Relaxed surfaces of TlVO3 (Pbcm)

Miller indices refer to the conventional cell with roughly a = 5.2 Å, b = 11.2 Å, c = 5.7 Å. A slab's termination, or an adsorbate's site, needn't be the most stable one. Unless it was free, the lattice is the bulk crystal's, which may come from another functional.

A (101) slab (36 O, 12 Tl and 12 V atoms), relaxed in r2SCAN with the first 24 atoms held:
60
Lattice="7.7692 0 0 0 11.0921 0 0 0 26.8451" pbc="T T F"
Tl 6.939 1.074 11.233
V 2.942 1.839 11.357
V 2.701 7.385 11.621
Tl 6.473 6.62 11.745
O 2.51 0.336 11.831
O 6.176 3.821 12.072
O 4.147 8.319 12.168
O 3.623 2.773 12.744
O 1.593 7.271 12.84
O 5.259 10.756 13.081
Tl 1.296 4.472 13.166
V 5.068 3.708 13.29
V 4.828 9.254 13.555
Tl 0.83 10.018 13.679
O 4.637 5.21 13.765
O 0.534 1.725 14.005
O 6.273 8.319 14.101
O 5.749 2.773 14.677
O 3.72 9.367 14.773
O 7.386 5.882 15.014
Tl 3.423 1.074 15.1
V 7.195 1.839 15.224
V 6.955 7.385 15.488
Tl 2.957 6.62 15.612
O 0.008 6.027 6.953
Tl 5.072 3.01 7.907
Tl 3.028 6.232 8.214
O 2.347 3.783 8.291
O 5.549 5.535 8.405
V 7.105 6.171 8.399
O 7.614 2.732 8.561
O 7.14 7.882 8.97
O 0.554 10.478 9.133
V 1.023 3.612 9.268
O 0.378 5.256 9.586
V 0.362 9.065 9.889
Tl 4.097 10.149 9.997
O 4.092 1.675 10.175
O 2.004 8.343 10.264
O 1.501 2.738 10.797
O 3.119 5.91 11.054
O 7.333 9.368 11.316
O 2.564 3.822 15.529
O 6.777 0.364 15.791
O 0.625 8.284 16.048
O 0.123 2.797 16.581
O 5.804 7.221 16.67
Tl 5.799 4.603 16.848
V 1.765 3.519 16.956
O 1.749 10.802 17.259
V 1.104 9.158 17.577
O 1.573 4.932 17.712
O 2.756 2.336 17.875
O 2.282 8.278 18.285
V 2.791 0.625 18.446
O 4.347 11.081 18.44
Tl 6.868 0.686 18.631
O 7.549 9.329 18.555
Tl 4.824 8.556 18.938
O 2.119 0.481 19.892

A (100) slab (36 O, 12 Tl and 12 V atoms), relaxed in r2SCAN:
60
Lattice="5.7487 0 0 0 11.0921 0 0 0 29.5459" pbc="T T F"
Tl 4.312 6.212 7.552
Tl 1.437 10.426 7.552
O 1.437 1.843 7.812
O 4.312 3.703 7.812
O 1.437 5.935 8.88
O 4.312 10.704 8.88
O 0 8.319 9.069
O 2.874 8.319 9.069
V 1.437 1.886 9.432
V 4.312 3.66 9.432
V 1.437 7.382 9.622
V 4.312 9.256 9.622
O 1.437 0.308 9.959
O 4.312 5.238 9.959
O 0 2.773 10.066
O 2.874 2.773 10.066
O 1.437 7.2 11.269
O 4.312 9.439 11.269
Tl 4.312 1.075 11.874
Tl 1.437 4.471 11.874
Tl 4.312 6.643 12.435
Tl 1.437 9.995 12.435
O 1.437 1.682 12.952
O 4.312 3.864 12.952
O 1.437 5.888 14.277
O 4.312 10.75 14.277
O 0 8.319 14.394
O 2.874 8.319 14.394
V 1.437 1.83 14.597
V 4.312 3.716 14.597
V 1.437 7.376 14.949
V 4.312 9.262 14.949
O 0 2.773 15.152
O 2.874 2.773 15.152
O 1.437 0.342 15.269
O 4.312 5.204 15.269
O 1.437 7.228 16.593
O 4.312 9.41 16.593
Tl 4.312 1.097 17.111
Tl 1.437 4.449 17.111
Tl 4.312 6.621 17.672
Tl 1.437 10.017 17.672
O 1.437 1.654 18.277
O 4.312 3.893 18.277
O 0 8.319 19.48
O 2.874 8.319 19.48
O 1.437 5.854 19.586
O 4.312 10.784 19.586
V 1.437 1.836 19.924
V 4.312 3.71 19.924
V 1.437 7.432 20.113
V 4.312 9.206 20.113
O 0 2.773 20.476
O 2.874 2.773 20.476
O 1.437 0.388 20.666
O 4.312 5.158 20.666
O 1.437 7.389 21.734
O 4.312 9.249 21.734
Tl 4.312 0.666 21.994
Tl 1.437 4.88 21.994

A (121) slab (48 O, 16 Tl and 16 V atoms), relaxed in r2SCAN with the first 42 atoms held:
80
Lattice="7.7692 0 0 -0.7381 13.5222 0 0 0 30.4832" pbc="T T F"
O 3.408 11.412 11.833
O 7.138 4.322 12.306
O 1.922 5.566 12.354
O 4.049 2.74 12.741
O 6.648 7.785 12.774
O 2.51 0.633 13.335
Tl 6.939 1.58 13.267
V 0.815 4.776 13.288
O 5.535 10.307 13.419
V 4.09 11.385 13.506
Tl 4.812 5.474 13.624
Tl 2.219 8.048 13.687
V 2.942 2.137 13.806
O 1.496 3.216 13.892
V 6.216 8.746 14.023
Tl 0.092 11.942 14.045
O 4.521 12.889 13.976
O 0.383 5.737 14.537
O 2.982 10.782 14.57
O 5.109 7.957 14.957
O -0.107 9.201 15.005
O 3.623 2.11 15.478
O 6.176 3.354 15.526
O 0.534 0.529 15.913
O 3.132 5.573 15.946
Tl 2.685 12.891 16.439
V 5.068 2.564 16.46
O 6.026 11.943 16.507
O 2.02 8.095 16.591
V 0.574 9.174 16.678
Tl 1.296 3.262 16.796
Tl 6.473 5.837 16.859
V 6.457 13.447 16.978
O 5.749 1.004 17.064
O 1.005 10.678 17.148
V 2.701 6.535 17.195
Tl 4.346 9.73 17.217
O 4.637 3.525 17.709
O 7.236 8.57 17.742
O 1.593 5.745 18.129
O 4.147 6.989 18.177
O -0.631 13.42 18.65
Tl 5.364 10.319 8.108
O 3.044 10.612 9.232
O 6.345 12.302 9.184
O 1.553 0.326 9.803
O 0.667 3.846 9.82
O 5.76 3.787 9.913
Tl 2.352 6.635 9.938
Tl 2.778 2.497 9.958
O 5.923 8.856 10.134
O 7.125 6.327 10.201
V -0.208 12.66 10.328
Tl 4.431 13.441 10.402
V 7.084 4.505 10.481
V 2.346 10.47 10.707
O 0.737 11.174 10.786
V 6.061 7.487 10.992
O 4.586 6.802 11.221
O 2.225 8.872 11.173
O 6.706 13.176 11.707
O 3.841 11.657 18.776
O 1.29 2.439 19.31
O 6.699 4.509 19.263
V 5.224 3.823 19.491
O 2.778 0.137 19.697
V 1.17 0.841 19.776
V 4.201 6.806 20.002
Tl 6.116 11.392 20.081
V 2.986 12.173 20.155
O 5.362 2.454 20.349
O 4.16 4.983 20.282
Tl 1.163 4.675 20.545
Tl 0.737 8.814 20.526
O 5.524 7.524 20.57
O 2.848 7.465 20.664
O 1.963 10.985 20.681
O 0.472 0.698 21.252
O 4.202 12.531 21.299
Tl 5.92 0.992 22.375

A (121) slab (72 O, 24 Tl and 24 V atoms), relaxed in r2SCAN with the first 42 atoms held:
120
Lattice="7.7692 0 0 -0.7381 13.5222 0 0 0 36.8273" pbc="T T F"
O -0.107 9.201 15.005
O 3.623 2.11 15.478
O 6.176 3.354 15.526
O 0.534 0.529 15.913
O 3.132 5.573 15.946
Tl 2.685 12.891 16.439
V 5.068 2.564 16.46
O 6.026 11.943 16.507
O 2.02 8.095 16.591
V 0.574 9.174 16.678
Tl 1.296 3.262 16.796
Tl 6.473 5.837 16.859
V 6.457 13.447 16.978
O 5.749 1.004 17.064
O 1.005 10.678 17.148
V 2.701 6.535 17.195
Tl 4.346 9.73 17.217
O 4.637 3.525 17.709
O 7.236 8.57 17.742
O 1.593 5.745 18.129
O 4.147 6.989 18.177
O 2.66 1.142 18.698
O -0.631 13.42 18.65
O 7.386 3.362 19.118
O 4.049 11.839 19.085
V 1.553 0.352 19.633
Tl 6.939 10.679 19.611
O 2.51 9.732 19.679
O 6.273 5.883 19.763
V 4.828 6.962 19.85
Tl 5.55 1.05 19.968
Tl 2.957 3.625 20.031
V 2.942 11.236 20.15
O 1.496 12.314 20.236
O 5.259 8.466 20.32
V 6.955 4.323 20.367
Tl 0.83 7.518 20.389
O 1.122 1.313 20.881
O 3.72 6.358 20.914
O 5.847 3.533 21.301
O 0.631 4.777 21.349
O 3.623 11.209 21.822
Tl 5.348 10.355 8.001
O 6.392 12.291 9.137
O 3.162 10.872 9.298
O 1.578 0.327 9.796
O 0.714 3.878 9.803
Tl 2.786 2.5 9.896
O 5.798 3.861 9.92
O 5.822 8.826 9.927
Tl 2.546 6.647 9.952
O 7.189 6.383 10.089
V -0.191 12.66 10.305
Tl 4.426 13.391 10.272
V 7.141 4.587 10.438
V 2.411 10.561 10.729
O 0.766 11.184 10.793
V 6.143 7.561 10.901
O 2.385 8.938 11.076
O 4.732 6.81 11.324
O 6.704 13.171 11.675
O 3.379 11.481 11.958
O 7.193 4.46 12.271
O 1.995 5.654 12.354
O 6.928 8.095 12.48
O 4.043 2.648 12.714
Tl 6.739 1.637 13.23
V 0.862 4.849 13.269
O 2.38 0.663 13.367
Tl 4.784 5.173 13.493
O 5.611 10.384 13.487
Tl 2.328 7.989 13.623
V 4.127 11.446 13.572
V 2.919 2.135 13.806
O 1.533 3.291 13.875
V 6.326 8.858 13.921
Tl 0.159 12.139 13.868
O 4.514 12.96 14.052
O 0.396 5.819 14.5
O 5.218 7.944 14.669
O 3.088 10.788 14.668
O 0.427 9.622 22.16
O 6.066 12.465 22.158
O 3.857 1.068 22.327
O 6.771 7.449 22.775
V 4.959 11.551 22.907
O 2.721 3.596 22.953
V 1.335 4.752 23.021
Tl 3.357 8.27 22.959
Tl 1.188 12.42 23.204
Tl 7.239 1.714 23.334
V 7.158 8.964 23.256
O 5.673 10.025 23.34
O 1.874 6.224 23.461
V 3.392 2.038 23.559
Tl 5.284 5.25 23.598
O 0.211 4.239 24.114
O 4.356 12.314 24.347
O 2.259 1.233 24.474
O 4.83 2.427 24.556
O 0.137 8.929 24.869
O 4.581 7.238 25.153
O 7.291 0.077 25.503
O 1.131 11.471 25.752
V 5.142 12.849 25.926
O 2.749 9.225 26.034
V 1.105 9.848 26.099
V 4.882 2.3 26.389
V 3.706 7.75 26.522
Tl 6.858 7.018 26.555
O 4.834 0.504 26.739
Tl 1.708 0.24 26.876
O 6.224 3.026 26.907
Tl 1.467 4.387 26.931
O 5.463 11.583 26.9
O 3.539 3.009 27.024
O 2.676 6.56 27.032
O 0.353 9.537 27.53
O 4.893 8.118 27.69
Tl 5.936 10.054 28.826

A (011) slab (36 O, 12 Tl and 12 V atoms), relaxed in r2SCAN with the first 26 atoms held:
60
Lattice="5.2262 0 0 0 12.4933 0 0 0 29.8719" pbc="T T F"
Tl 0.346 1.615 11.89
O 3.075 7.206 12.229
O 2.224 3.785 12.384
O 3.003 10.031 12.384
O 3.075 0.363 12.539
Tl 0.346 5.955 12.878
V 2.434 11.522 13.23
O 0.788 11.623 13.178
O 4.438 3.515 14.142
V 2.792 3.616 14.09
Tl 4.88 9.184 14.442
O 2.151 2.282 14.781
O 2.224 5.107 14.936
O 3.003 11.354 14.936
O 2.151 7.932 15.091
Tl 4.88 1.031 15.43
O 4.438 6.699 15.73
V 2.792 6.598 15.782
V 2.434 11.186 16.642
O 0.788 11.085 16.694
Tl 0.346 4.26 16.994
O 3.075 9.851 17.333
O 3.003 0.183 17.488
O 2.224 6.43 17.488
O 3.075 3.008 17.643
Tl 0.346 8.6 17.982
O 3.232 9.623 7.311
O 2.404 12.212 7.735
Tl 0.262 3.229 8.261
Tl 4.649 7.792 8.322
O 0.794 9.9 8.354
V 2.365 10.338 8.483
O 4.521 0.844 9.101
V 2.91 0.509 9.151
O 2.012 4.803 9.75
O 2.142 2.084 9.789
O 2.944 8.965 9.825
O 2.688 11.581 10.074
O 4.351 3.704 10.466
V 2.705 3.63 10.627
Tl 5.099 10.847 10.78
V 2.445 8.546 11.499
O 0.792 8.447 11.588
V 2.465 1.671 18.353
O 0.812 1.787 18.393
V 2.816 6.455 19.21
O 4.458 6.342 19.281
Tl 5.035 11.691 19.355
O 2.285 8.057 19.902
O 3.089 1.418 20.027
O 2.147 5.259 20.093
O 4.682 9.2 20.747
Tl 5.033 2.986 20.832
O 2.554 11.045 20.774
V 3.042 9.31 21.009
V 2.357 0.293 21.315
O 0.741 0.691 21.334
Tl 0.502 7.101 21.834
O 2.704 8.748 22.484
O 3.04 0.666 22.702

A (100) slab (24 O, 8 Tl and 8 V atoms), relaxed in r2SCAN:
40
Lattice="5.7487 0 0 0 11.0921 0 0 0 25.705" pbc="T T F"
Tl 4.312 1.126 7.662
Tl 1.437 4.42 7.662
O 1.437 1.812 8.489
O 4.312 3.734 8.489
O 1.437 5.873 9.592
O 4.312 10.765 9.592
O 0 8.319 9.74
O 2.874 8.319 9.74
V 1.437 1.844 10.153
V 4.312 3.702 10.153
V 1.437 7.396 10.251
V 4.312 9.242 10.251
O 0 2.773 10.719
O 2.874 2.773 10.719
O 1.437 0.354 10.794
O 4.312 5.192 10.794
O 1.437 7.267 11.9
O 4.312 9.371 11.9
Tl 4.312 1.104 12.673
Tl 1.437 4.442 12.673
Tl 4.312 6.65 13.032
Tl 1.437 9.988 13.032
O 1.437 1.721 13.805
O 4.312 3.825 13.805
O 1.437 5.9 14.911
O 4.312 10.738 14.911
O 0 8.319 14.986
O 2.874 8.319 14.986
V 1.437 1.85 15.454
V 4.312 3.696 15.454
V 1.437 7.391 15.553
V 4.312 9.248 15.553
O 0 2.773 15.965
O 2.874 2.773 15.965
O 1.437 0.327 16.113
O 4.312 5.219 16.113
O 1.437 7.358 17.216
O 4.312 9.28 17.216
Tl 4.312 6.672 18.043
Tl 1.437 9.966 18.043
